Crystal record: Ti3NbAl2N2 (P3m1)

This crystal was built from Ti3VAl2N2 (P3m1; itself a constructed crystal) by replacing V by Nb.

How was it computed?
The DFT code relaxed the cell in r2SCAN, with the DFT code's soft PAW datasets, plane waves to 500 eV, Gaussian smearing of 0.1 eV. A copy was also relaxed with PBEsol.

Computing times, on virtual CPUs of a shared AMD EPYC server
Method | k-points | One run
r2SCAN | 15×15×3 | 64 s on 1 CPU
PBEsol | 15×15×3 | 38 s on 1 CPU
r2SCAN+SOC | 15×15×3 | 2.4 min on 1 CPU
HSE06 | 12×12×3 | 82 s on 6 CPUs
HISS+SOC | 12×12×3 | 4.4 min on 16 CPUs
One run is the wall time to compute the 8-atom cell from scratch, at fixed geometry with those k-points, plus any analysis of its bands, orbitals and charges, which differs between methods.

The resistivity is only the part that phonons cause in a perfect, ordered crystal, by the Boltzmann equation with harmonic phonons and no thermal expansion. In tests, half of 74 compounds measured 1.1 to 2 times r2SCAN's value, or 1.2 to 2.1 times PBEsol's, in part from their defects. A quarter measured more, carbides often several times as much, and a few about a third less than was computed. The mean over directions is the inverse of the mean conductivity, and is near a polycrystal's value.

Where are the atoms?
The crystal is trigonal, P3m1 (No. 156), with a = 2.988 Å, c = 13.779 Å. Its sites are N 1c (2/3, 1/3, 0.4179), 1c (2/3, 1/3, 0.9279); Al 1a (0, 0, 0.6652), 1b (1/3, 2/3, 0.1711); Ti 1a (0, 0, 0.0094), 1a (0, 0, 0.3336), 1b (1/3, 2/3, 0.5028); Nb 1b (1/3, 2/3, 0.8301).

What does the calculation predict?
Property | r2SCAN | PBEsol
Formation energy (eV/atom) | −1.187 | −1.184
Volume per atom (Å³) | 13.32 | 13.13
Resistivity from phonons at 300 K (mean over directions), in μΩ cm | 27.0 | 26.2
Bulk modulus (GPa) | n/a | 173

It has no band gap in r2SCAN, and the states at the Fermi level are mainly Ti d. It has none in HSE06 or HISS+SOC either.

What is known of its stability?
At 0 K, r2SCAN finds no imaginary vibration in a supercell of 400 atoms.